Relaxed structures from a DFT study of Ru on Cu's site at the 1/2⟨110⟩ edge dislocation in Cu (Fm-3m)

They can include metastable forms and reference structures, such as a clean host or a free molecule. Learned potentials proposed many of the starting structures, and made any amorphous part.

The defect in the dipole's cell (Cu743Ru), relaxed in PBEsol with the first 506 atoms held:
744
Lattice="39.2928 0 0 0.0652 24.6673 2.1821 0 0 8.7284" pbc="T T T"
Cu 5.089 1.185 0.643
Cu 7.713 1.241 0.63
Cu 12.999 1.242 0.629
Cu 15.63 1.194 0.639
Cu 10.354 1.254 0.627
Cu 18.799 7.198 0.646
Cu 23.487 0.863 0.704
Cu 20.872 0.974 0.684
Cu 18.251 1.096 0.66
Cu 4.413 7.314 0.707
Cu 16.393 7.328 0.745
Cu 6.801 7.376 0.841
Cu 14.007 7.36 0.882
Cu 9.194 7.347 0.952
Cu 11.606 7.337 0.968
Cu 11.69 3.262 1.247
Cu 1.09 3.043 1.344
Cu 19.637 3.057 1.338
Cu 3.714 3.163 1.313
Cu 6.355 3.248 1.277
Cu 14.358 3.248 1.267
Cu 17.007 3.177 1.303
Cu 9.016 3.266 1.251
Cu 25.071 9.005 1.345
Cu 27.552 8.967 1.328
Cu 30.038 8.955 1.322
Cu 32.524 8.962 1.328
Cu 35.009 8.998 1.342
Cu 27.433 2.8 1.384
Cu 22.25 2.94 1.364
Cu 24.846 2.852 1.379
Cu 22.6 9.085 1.366
Cu 37.483 9.075 1.36
Cu 0.648 9.191 1.385
Cu 20.147 9.207 1.397
Cu 3.089 9.328 1.43
Cu 17.708 9.346 1.448
Cu 22.742 15.31 1.433
Cu 5.526 9.432 1.498
Cu 15.269 9.433 1.52
Cu 20.303 15.45 1.482
Cu 5.437 15.64 1.531
Cu 15.375 15.643 1.532
Cu 17.848 15.568 1.511
Cu 7.921 15.679 1.546
Cu 12.893 15.679 1.548
Cu 10.399 9.442 1.607
Cu 12.832 9.444 1.587
Cu 7.966 9.455 1.571
Cu 10.407 15.689 1.554
Cu 10.356 5.27 1.825
Cu 13.034 5.269 1.841
Cu 4.961 5.233 1.935
Cu 15.742 5.24 1.909
Cu 7.671 5.276 1.856
Cu 21.044 5.02 2.031
Cu 38.989 5.01 2.039
Cu 2.3 5.124 2.001
Cu 18.425 5.138 1.986
Cu 28.745 4.833 2.072
Cu 31.298 4.831 2.073
Cu 23.625 4.925 2.056
Cu 26.189 4.862 2.068
Cu 33.853 4.858 2.071
Cu 36.414 4.918 2.061
Cu 23.883 11.112 2.106
Cu 26.346 11.054 2.075
Cu 21.429 11.22 2.137
Cu 24.061 17.325 2.143
Cu 1.818 11.341 2.164
Cu 18.982 11.357 2.171
Cu 4.266 11.46 2.203
Cu 6.72 11.522 2.248
Cu 16.533 11.468 2.212
Cu 21.652 17.459 2.234
Cu 24.803 23.457 2.235
Cu 22.181 23.559 2.213
Cu 19.561 23.681 2.189
Cu 3.9 23.779 2.171
Cu 16.947 23.789 2.17
Cu 6.506 23.856 2.16
Cu 9.114 23.892 2.158
Cu 11.727 23.894 2.159
Cu 14.338 23.862 2.16
Cu 9.175 11.532 2.286
Cu 11.625 11.528 2.291
Cu 14.078 11.518 2.26
Cu 19.193 17.585 2.266
Cu 6.636 17.729 2.274
Cu 14.188 17.732 2.275
Cu 16.699 17.677 2.273
Cu 9.154 17.755 2.276
Cu 11.671 17.755 2.277
Cu 3.779 1.138 2.835
Cu 6.399 1.22 2.817
Cu 14.316 1.224 2.814
Cu 16.941 1.15 2.831
Cu 9.031 1.251 2.81
Cu 11.678 1.251 2.809
Cu 24.998 6.94 2.784
Cu 27.512 6.899 2.781
Cu 30.03 6.886 2.78
Cu 32.547 6.896 2.782
Cu 35.064 6.934 2.784
Cu 22.495 7.017 2.787
Cu 37.572 7.008 2.784
Cu 0.765 7.115 2.794
Cu 20.02 7.13 2.805
Cu 3.209 7.248 2.841
Cu 25.143 13.148 2.826
Cu 24.791 0.82 2.893
Cu 22.18 0.915 2.877
Cu 19.562 1.036 2.854
Cu 17.591 7.269 2.869
Cu 22.69 13.235 2.871
Cu 20.244 13.369 2.907
Cu 3.01 13.484 2.937
Cu 17.794 13.494 2.938
Cu 5.608 7.36 2.953
Cu 15.2 7.36 2.996
Cu 5.47 13.57 2.965
Cu 7.936 13.607 2.993
Cu 10.403 13.612 3.007
Cu 12.869 13.604 2.997
Cu 15.334 13.572 2.97
Cu 20.692 19.578 3.042
Cu 18.099 19.684 3.009
Cu 5.306 19.753 2.991
Cu 7.864 19.8 2.985
Cu 10.417 19.815 2.985
Cu 12.971 19.803 2.987
Cu 15.529 19.76 2.993
Cu 12.81 7.347 3.118
Cu 7.995 7.365 3.088
Cu 23.334 19.458 3.099
Cu 10.399 7.336 3.155
Cu 7.683 3.263 3.444
Cu 10.353 3.264 3.428
Cu 13.026 3.259 3.437
Cu 20.946 2.996 3.534
Cu 2.4 3.104 3.512
Cu 18.324 3.12 3.504
Cu 5.032 3.214 3.477
Cu 15.685 3.222 3.467
Cu 23.833 9.04 3.537
Cu 26.311 8.982 3.518
Cu 28.795 8.958 3.506
Cu 31.281 8.956 3.506
Cu 33.767 8.975 3.517
Cu 36.248 9.031 3.533
Cu 26.14 2.821 3.565
Cu 23.549 2.892 3.555
Cu 21.371 9.142 3.562
Cu 38.715 9.129 3.553
Cu 1.87 9.259 3.587
Cu 18.926 9.278 3.602
Cu 4.307 9.389 3.643
Cu 23.96 15.253 3.582
Cu 21.523 15.38 3.643
Cu 14.05 9.445 3.74
Cu 16.489 9.4 3.664
Cu 6.747 9.452 3.719
Cu 19.077 15.513 3.68
Cu 4.199 15.605 3.705
Cu 16.613 15.611 3.704
Cu 6.678 15.664 3.721
Cu 9.164 15.687 3.733
Cu 11.65 15.686 3.735
Cu 14.135 15.665 3.723
Cu 22.108 21.536 3.732
Cu 19.487 21.659 3.703
Cu 6.545 21.821 3.673
Cu 14.296 21.827 3.674
Cu 16.885 21.76 3.683
Cu 9.128 21.856 3.671
Cu 11.711 21.858 3.672
Cu 9.183 9.448 3.778
Cu 11.615 9.441 3.786
Cu 9.018 5.274 4.016
Cu 11.693 5.269 4.009
Cu 17.093 5.196 4.133
Cu 6.315 5.265 4.074
Cu 14.385 5.262 4.051
Cu 24.909 4.889 4.246
Cu 35.132 4.884 4.25
Cu 22.338 4.968 4.228
Cu 37.699 4.961 4.234
Cu 0.993 5.065 4.204
Cu 19.741 5.077 4.194
Cu 3.622 5.183 4.154
Cu 27.579 11.041 4.244
Cu 27.468 4.844 4.253
Cu 30.021 4.828 4.255
Cu 32.575 4.841 4.255
Cu 25.114 11.077 4.273
Cu 22.654 11.16 4.304
Cu 20.205 11.288 4.336
Cu 5.203 23.822 4.347
Cu 15.642 23.831 4.346
Cu 7.809 23.879 4.34
Cu 10.42 23.897 4.341
Cu 13.033 23.882 4.341
Cu 3.041 11.406 4.365
Cu 17.758 11.419 4.373
Cu 5.492 11.499 4.407
Cu 15.305 11.501 4.418
Cu 22.862 17.388 4.38
Cu 20.428 17.526 4.438
Cu 23.492 23.503 4.407
Cu 20.87 23.62 4.383
Cu 18.253 23.739 4.361
Cu 7.948 11.531 4.452
Cu 10.4 11.53 4.475
Cu 12.851 11.526 4.461
Cu 17.949 17.636 4.453
Cu 5.379 17.704 4.455
Cu 7.895 17.745 4.457
Cu 12.93 17.747 4.459
Cu 15.445 17.709 4.456
Cu 10.413 17.758 4.459
Cu 20.872 0.974 5.048
Cu 18.251 1.096 5.024
Cu 5.089 1.185 5.007
Cu 7.713 1.241 4.994
Cu 12.999 1.242 4.993
Cu 15.63 1.194 5.003
Cu 10.354 1.254 4.991
Cu 26.254 6.915 4.964
Cu 28.771 6.889 4.962
Cu 31.288 6.888 4.963
Cu 33.806 6.911 4.966
Cu 23.744 6.974 4.967
Cu 36.32 6.966 4.966
Cu 21.253 7.069 4.975
Cu 38.819 7.058 4.969
Cu 1.993 7.179 4.992
Cu 18.799 7.198 5.011
Cu 23.916 13.183 5.031
Cu 23.487 0.863 5.068
Cu 4.413 7.314 5.071
Cu 16.393 7.328 5.109
Cu 21.467 13.3 5.072
Cu 19.02 13.436 5.105
Cu 4.239 13.533 5.133
Cu 16.565 13.54 5.136
Cu 6.801 7.376 5.206
Cu 14.007 7.36 5.246
Cu 6.703 13.594 5.162
Cu 9.17 13.612 5.185
Cu 11.636 13.61 5.187
Cu 14.101 13.593 5.167
Cu 22.005 19.517 5.248
Cu 19.391 19.634 5.205
Cu 16.812 19.727 5.182
Cu 6.586 19.781 5.169
Cu 9.141 19.811 5.166
Cu 11.694 19.812 5.167
Cu 14.249 19.785 5.171
Cu 9.194 7.347 5.316
Cu 11.606 7.337 5.332
Cu 6.355 3.248 5.641
Cu 14.358 3.248 5.632
Cu 9.016 3.266 5.615
Cu 11.69 3.262 5.612
Cu 27.433 2.8 5.749
Cu 22.25 2.94 5.728
Cu 24.846 2.852 5.743
Cu 1.09 3.043 5.708
Cu 19.637 3.057 5.702
Cu 3.714 3.163 5.677
Cu 17.007 3.177 5.668
Cu 25.071 9.005 5.709
Cu 27.552 8.967 5.693
Cu 30.038 8.955 5.686
Cu 32.524 8.962 5.692
Cu 35.009 8.998 5.707
Cu 22.6 9.085 5.73
Cu 37.483 9.075 5.724
Cu 0.648 9.191 5.75
Cu 20.147 9.207 5.761
Cu 3.089 9.328 5.794
Cu 17.708 9.346 5.812
Cu 22.742 15.31 5.798
Cu 20.303 15.45 5.846
Cu 5.526 9.432 5.862
Cu 15.269 9.433 5.884
Cu 7.966 9.455 5.936
Cu 5.437 15.64 5.896
Cu 15.375 15.643 5.896
Cu 17.848 15.568 5.875
Cu 7.921 15.679 5.91
Cu 10.407 15.689 5.918
Cu 12.893 15.679 5.912
Cu 23.424 21.477 5.933
Cu 20.795 21.598 5.898
Cu 18.184 21.713 5.874
Cu 5.251 21.791 5.859
Cu 7.837 21.843 5.854
Cu 13.003 21.847 5.855
Cu 15.589 21.798 5.86
Cu 10.42 21.861 5.854
Cu 10.399 9.442 5.971
Cu 12.832 9.444 5.951
Cu 7.671 5.276 6.22
Cu 10.356 5.27 6.189
Cu 13.034 5.268 6.205
Cu 18.425 5.138 6.35
Cu 4.961 5.233 6.299
Cu 15.742 5.24 6.273
Cu 28.745 4.833 6.436
Cu 31.298 4.831 6.437
Cu 23.625 4.925 6.421
Cu 26.189 4.862 6.432
Cu 33.853 4.858 6.435
Cu 36.414 4.918 6.425
Cu 21.044 5.02 6.395
Cu 38.989 5.01 6.403
Cu 2.3 5.124 6.365
Cu 26.346 11.054 6.439
Cu 23.883 11.112 6.471
Cu 21.429 11.22 6.501
Cu 1.818 11.341 6.528
Cu 18.982 11.357 6.535
Cu 24.061 17.325 6.507
Cu 3.9 23.779 6.536
Cu 16.947 23.789 6.534
Cu 6.506 23.856 6.524
Cu 9.114 23.892 6.523
Cu 11.727 23.894 6.523
Cu 14.338 23.862 6.525
Cu 4.266 11.46 6.567
Cu 6.72 11.522 6.612
Cu 9.175 11.532 6.65
Cu 14.078 11.518 6.624
Cu 16.533 11.468 6.577
Cu 21.652 17.459 6.599
Cu 19.193 17.585 6.631
Cu 6.636 17.729 6.638
Cu 14.188 17.732 6.639
Cu 16.699 17.677 6.637
Cu 9.154 17.755 6.641
Cu 11.671 17.755 6.642
Cu 24.803 23.457 6.599
Cu 22.181 23.559 6.577
Cu 19.561 23.681 6.553
Cu 11.625 11.528 6.655
Cu 24.998 6.94 7.148
Cu 27.512 6.899 7.145
Cu 30.03 6.886 7.144
Cu 32.547 6.896 7.146
Cu 35.064 6.934 7.148
Cu 37.572 7.008 7.148
Cu 22.18 0.915 7.241
Cu 19.562 1.036 7.218
Cu 3.779 1.138 7.199
Cu 6.399 1.22 7.181
Cu 14.316 1.224 7.178
Cu 16.941 1.15 7.195
Cu 9.031 1.251 7.173
Cu 11.678 1.251 7.173
Cu 22.495 7.017 7.151
Cu 0.765 7.115 7.157
Cu 20.02 7.13 7.168
Cu 3.209 7.248 7.204
Cu 17.591 7.269 7.233
Cu 25.143 13.148 7.19
Cu 22.69 13.235 7.235
Cu 24.791 0.82 7.256
Cu 5.608 7.36 7.316
Cu 20.244 13.369 7.271
Cu 3.01 13.484 7.302
Cu 17.794 13.494 7.303
Cu 5.47 13.57 7.33
Cu 15.334 13.572 7.334
Cu 7.864 19.8 7.349
Cu 10.417 19.815 7.349
Cu 15.2 7.36 7.36
Cu 7.936 13.607 7.357
Cu 10.403 13.612 7.371
Cu 12.869 13.604 7.362
Cu 20.692 19.578 7.406
Cu 18.099 19.684 7.374
Cu 5.306 19.753 7.355
Cu 12.971 19.803 7.351
Cu 15.529 19.76 7.357
Cu 10.399 7.336 7.519
Cu 12.809 7.347 7.482
Cu 7.995 7.365 7.452
Cu 23.334 19.458 7.463
Cu 5.032 3.214 7.841
Cu 15.685 3.222 7.83
Cu 7.683 3.263 7.808
Cu 10.353 3.264 7.792
Cu 13.026 3.259 7.801
Cu 26.14 2.821 7.929
Cu 23.549 2.892 7.919
Cu 20.946 2.996 7.898
Cu 2.4 3.104 7.875
Cu 18.324 3.12 7.868
Cu 23.833 9.04 7.901
Cu 26.311 8.982 7.882
Cu 28.795 8.958 7.869
Cu 31.281 8.956 7.869
Cu 33.767 8.975 7.881
Cu 36.248 9.031 7.896
Cu 21.371 9.142 7.926
Cu 38.715 9.129 7.917
Cu 23.96 15.253 7.947
Cu 1.87 9.259 7.951
Cu 18.926 9.278 7.965
Cu 4.307 9.389 8.007
Cu 16.489 9.4 8.028
Cu 21.523 15.379 8.007
Cu 19.077 15.513 8.045
Cu 6.545 21.821 8.037
Cu 14.296 21.827 8.038
Cu 16.885 21.76 8.048
Cu 9.128 21.856 8.036
Cu 11.711 21.858 8.036
Cu 9.183 9.448 8.142
Cu 14.05 9.445 8.104
Cu 6.747 9.452 8.083
Cu 4.199 15.605 8.07
Cu 16.613 15.611 8.069
Cu 6.678 15.664 8.086
Cu 9.164 15.687 8.098
Cu 11.65 15.686 8.099
Cu 14.135 15.665 8.088
Cu 22.108 21.536 8.097
Cu 19.487 21.659 8.067
Cu 11.615 9.441 8.15
Cu 6.315 5.265 8.438
Cu 9.018 5.274 8.38
Cu 11.693 5.269 8.373
Cu 14.385 5.262 8.414
Cu 3.622 5.183 8.518
Cu 17.093 5.196 8.497
Cu 27.468 4.844 8.616
Cu 30.021 4.828 8.618
Cu 32.575 4.841 8.619
Cu 24.909 4.889 8.609
Cu 35.132 4.884 8.613
Cu 22.338 4.968 8.592
Cu 37.699 4.961 8.597
Cu 0.993 5.065 8.568
Cu 19.741 5.077 8.558
Cu 27.579 11.041 8.608
Cu 25.114 11.077 8.637
Cu 22.654 11.16 8.668
Cu 20.205 11.288 8.699
Cu 3.041 11.406 8.729
Cu 17.758 11.419 8.737
Cu 22.862 17.388 8.744
Cu 20.87 23.62 8.748
Cu 18.253 23.739 8.725
Cu 5.203 23.822 8.711
Cu 15.642 23.831 8.711
Cu 7.809 23.879 8.705
Cu 10.42 23.897 8.706
Cu 13.033 23.882 8.706
Cu 5.492 11.499 8.771
Cu 7.948 11.531 8.816
Cu 10.4 11.53 8.839
Cu 12.851 11.526 8.825
Cu 15.305 11.501 8.782
Cu 20.428 17.526 8.803
Cu 17.949 17.636 8.818
Cu 5.379 17.704 8.82
Cu 7.895 17.745 8.822
Cu 12.93 17.747 8.823
Cu 15.445 17.709 8.821
Cu 10.413 17.758 8.824
Cu 23.492 23.503 8.771
Cu 26.254 6.915 9.328
Cu 28.771 6.889 9.326
Cu 31.288 6.888 9.327
Cu 33.806 6.911 9.329
Cu 23.744 6.974 9.331
Cu 36.32 6.966 9.33
Cu 21.253 7.069 9.338
Cu 38.819 7.058 9.332
Cu 1.993 7.179 9.356
Cu 23.916 13.183 9.396
Cu 21.467 13.3 9.436
Cu 19.02 13.436 9.47
Cu 4.239 13.533 9.498
Cu 16.565 13.54 9.501
Cu 6.703 13.594 9.527
Cu 9.17 13.612 9.549
Cu 14.101 13.593 9.532
Cu 16.812 19.727 9.546
Cu 6.586 19.781 9.534
Cu 9.141 19.811 9.531
Cu 11.694 19.812 9.532
Cu 14.249 19.785 9.536
Cu 11.636 13.61 9.552
Cu 22.005 19.517 9.613
Cu 19.391 19.634 9.57
Cu 18.184 21.713 10.239
Cu 5.251 21.791 10.224
Cu 7.837 21.843 10.218
Cu 13.003 21.847 10.22
Cu 15.589 21.798 10.224
Cu 10.42 21.861 10.219
Cu 23.424 21.477 10.297
Cu 20.795 21.598 10.263
Cu 28.708 0.75 0.714
Cu 26.096 0.787 0.714
Cu 31.32 0.751 0.715
Cu 33.928 0.787 0.713
Cu 36.535 0.86 0.703
Cu 39.146 0.964 0.686
Cu 2.471 1.083 0.664
Cu 30.016 2.783 1.384
Cu 32.599 2.798 1.385
Cu 35.184 2.848 1.38
Cu 37.777 2.933 1.365
Cu 25.179 15.216 1.362
Cu 34.923 15.192 1.374
Cu 37.354 15.315 1.448
Cu 0.506 15.442 1.49
Cu 2.963 15.56 1.515
Cu 28.842 17.307 1.913
Cu 31.248 17.299 1.916
Cu 33.626 17.209 2.012
Cu 26.446 17.282 2.004
Cu 28.811 11.034 2.053
Cu 31.277 11.029 2.055
Cu 33.744 11.043 2.077
Cu 36.21 11.1 2.105
Cu 38.666 11.208 2.132
Cu 36.011 17.342 2.179
Cu 38.444 17.456 2.25
Cu 27.433 23.404 2.244
Cu 30.081 23.387 2.245
Cu 32.719 23.404 2.24
Cu 35.348 23.459 2.229
Cu 37.966 23.554 2.212
Cu 1.29 23.671 2.19
Cu 1.623 17.575 2.27
Cu 4.123 17.669 2.274
Cu 27.597 13.119 2.782
Cu 30.047 13.113 2.764
Cu 32.498 13.105 2.787
Cu 34.956 13.131 2.832
Cu 27.399 0.765 2.897
Cu 30.01 0.751 2.898
Cu 32.625 0.762 2.897
Cu 35.231 0.816 2.891
Cu 37.844 0.914 2.879
Cu 1.163 1.025 2.858
Cu 37.409 13.226 2.872
Cu 0.56 13.36 2.908
Cu 0.154 19.569 3.038
Cu 2.741 19.673 3.007
Cu 36.821 19.465 3.09
Cu 26.04 19.385 3.182
Cu 28.741 19.376 3.226
Cu 31.423 19.375 3.22
Ru 34.128 19.352 3.166
Cu 39.08 2.988 3.539
Cu 26.399 15.201 3.505
Cu 28.834 15.203 3.455
Cu 31.266 15.198 3.459
Cu 33.7 15.174 3.52
Cu 28.723 2.789 3.567
Cu 31.308 2.785 3.568
Cu 33.891 2.819 3.564
Cu 36.478 2.885 3.557
Cu 36.144 15.236 3.594
Cu 38.577 15.377 3.651
Cu 1.733 15.504 3.686
Cu 38.047 21.538 3.73
Cu 1.362 21.65 3.705
Cu 3.959 21.751 3.683
Cu 24.743 21.429 3.768
Cu 27.402 21.386 3.799
Cu 30.072 21.384 3.807
Cu 32.737 21.398 3.799
Cu 35.423 21.45 3.768
Cu 27.642 17.295 4.129
Cu 30.053 17.308 4.084
Cu 32.465 17.289 4.143
Cu 30.044 11.031 4.232
Cu 32.511 11.033 4.246
Cu 34.978 11.064 4.274
Cu 37.44 11.149 4.299
Cu 0.596 11.274 4.33
Cu 34.846 17.231 4.315
Cu 25.254 17.289 4.257
Cu 37.237 17.389 4.402
Cu 0.385 17.519 4.444
Cu 26.116 23.425 4.423
Cu 28.75 23.397 4.429
Cu 31.393 23.399 4.429
Cu 34.035 23.426 4.419
Cu 36.665 23.51 4.407
Cu 39.279 23.615 4.385
Cu 2.597 23.728 4.362
Cu 2.869 17.627 4.455
Cu 28.823 13.117 4.95
Cu 2.472 1.084 5.029
Cu 26.37 13.128 4.984
Cu 31.273 13.11 4.953
Cu 33.727 13.113 4.991
Cu 36.184 13.168 5.036
Cu 31.322 0.747 5.079
Cu 26.095 0.787 5.078
Cu 28.706 0.751 5.08
Cu 33.929 0.785 5.075
Cu 36.534 0.856 5.067
Cu 39.147 0.964 5.05
Cu 38.631 13.292 5.073
Cu 1.785 13.425 5.106
Cu 38.153 19.513 5.24
Cu 1.456 19.624 5.204
Cu 4.027 19.717 5.18
Cu 24.678 19.411 5.322
Cu 35.505 19.394 5.318
Cu 27.387 19.376 5.393
Cu 30.064 19.374 5.41
Cu 32.745 19.371 5.398
Cu 30.049 15.203 5.63
Cu 30.017 2.782 5.749
Cu 32.599 2.797 5.749
Cu 35.184 2.847 5.744
Cu 37.776 2.932 5.73
Cu 25.179 15.216 5.726
Cu 27.617 15.199 5.655
Cu 32.482 15.187 5.664
Cu 34.924 15.188 5.749
Cu 37.359 15.306 5.808
Cu 0.507 15.442 5.853
Cu 2.963 15.559 5.879
Cu 34.085 21.384 5.95
Cu 36.733 21.474 5.927
Cu 0.059 21.593 5.901
Cu 2.663 21.704 5.875
Cu 26.07 21.399 5.968
Cu 28.737 21.383 5.99
Cu 31.404 21.382 5.988
Cu 28.842 17.306 6.275
Cu 31.252 17.296 6.281
Cu 28.811 11.034 6.417
Cu 31.277 11.031 6.419
Cu 33.745 11.044 6.441
Cu 26.446 17.282 6.369
Cu 33.645 17.262 6.4
Cu 36.21 11.1 6.469
Cu 38.665 11.21 6.497
Cu 36.037 17.315 6.544
Cu 38.454 17.455 6.612
Cu 1.626 17.576 6.636
Cu 4.123 17.669 6.637
Cu 27.431 23.405 6.61
Cu 30.074 23.392 6.611
Cu 32.723 23.396 6.603
Cu 35.346 23.45 6.591
Cu 37.968 23.553 6.576
Cu 1.293 23.673 6.556
Cu 27.596 13.118 7.145
Cu 30.047 13.114 7.127
Cu 37.84 0.908 7.241
Cu 1.162 1.024 7.222
Cu 32.5 13.109 7.152
Cu 34.957 13.131 7.2
Cu 37.407 13.23 7.237
Cu 30.014 0.745 7.26
Cu 27.401 0.764 7.261
Cu 32.625 0.761 7.259
Cu 35.231 0.816 7.254
Cu 0.561 13.359 7.272
Cu 0.159 19.57 7.403
Cu 2.742 19.674 7.373
Cu 26.037 19.385 7.545
Cu 34.129 19.374 7.519
Cu 36.83 19.452 7.453
Cu 28.73 19.375 7.592
Cu 31.405 19.366 7.584
Cu 28.831 15.201 7.818
Cu 31.261 15.191 7.821
Cu 28.725 2.787 7.93
Cu 31.308 2.785 7.931
Cu 33.891 2.818 7.929
Cu 36.478 2.885 7.92
Cu 39.078 2.986 7.902
Cu 26.398 15.2 7.87
Cu 33.7 15.185 7.884
Cu 36.141 15.245 7.964
Cu 38.577 15.375 8.016
Cu 3.958 21.751 8.049
Cu 1.732 15.505 8.05
Cu 24.745 21.429 8.134
Cu 32.753 21.373 8.147
Cu 35.407 21.426 8.117
Cu 38.039 21.531 8.096
Cu 1.363 21.651 8.068
Cu 27.401 21.387 8.164
Cu 30.076 21.379 8.174
Cu 30.044 17.306 8.448
Cu 27.64 17.294 8.493
Cu 32.445 17.267 8.503
Cu 30.042 11.029 8.595
Cu 32.511 11.031 8.61
Cu 34.979 11.063 8.638
Cu 25.253 17.288 8.621
Cu 37.44 11.15 8.664
Cu 0.596 11.276 8.694
Cu 34.834 17.274 8.65
Cu 39.276 23.612 8.748
Cu 2.598 23.729 8.728
Cu 37.234 17.387 8.768
Cu 0.384 17.519 8.812
Cu 2.871 17.626 8.82
Cu 26.115 23.425 8.788
Cu 28.754 23.393 8.793
Cu 31.404 23.387 8.79
Cu 34.035 23.421 8.779
Cu 36.655 23.499 8.767
Cu 26.37 13.128 9.349
Cu 28.822 13.116 9.315
Cu 31.269 13.101 9.315
Cu 33.728 13.109 9.353
Cu 36.185 13.171 9.4
Cu 38.631 13.294 9.438
Cu 1.784 13.425 9.47
Cu 4.026 19.717 9.544
Cu 35.488 19.412 9.648
Cu 38.143 19.511 9.609
Cu 1.452 19.624 9.567
Cu 24.68 19.412 9.687
Cu 32.764 19.353 9.721
Cu 27.39 19.376 9.758
Cu 30.073 19.373 9.777
Cu 27.616 15.199 10.021
Cu 30.048 15.202 9.996
Cu 32.474 15.164 10.023
Cu 2.658 21.703 10.24
Cu 26.073 21.399 10.333
Cu 31.419 21.372 10.344
Cu 34.081 21.401 10.317
Cu 36.726 21.479 10.288
Cu 0.054 21.591 10.262
Cu 28.741 21.381 10.353
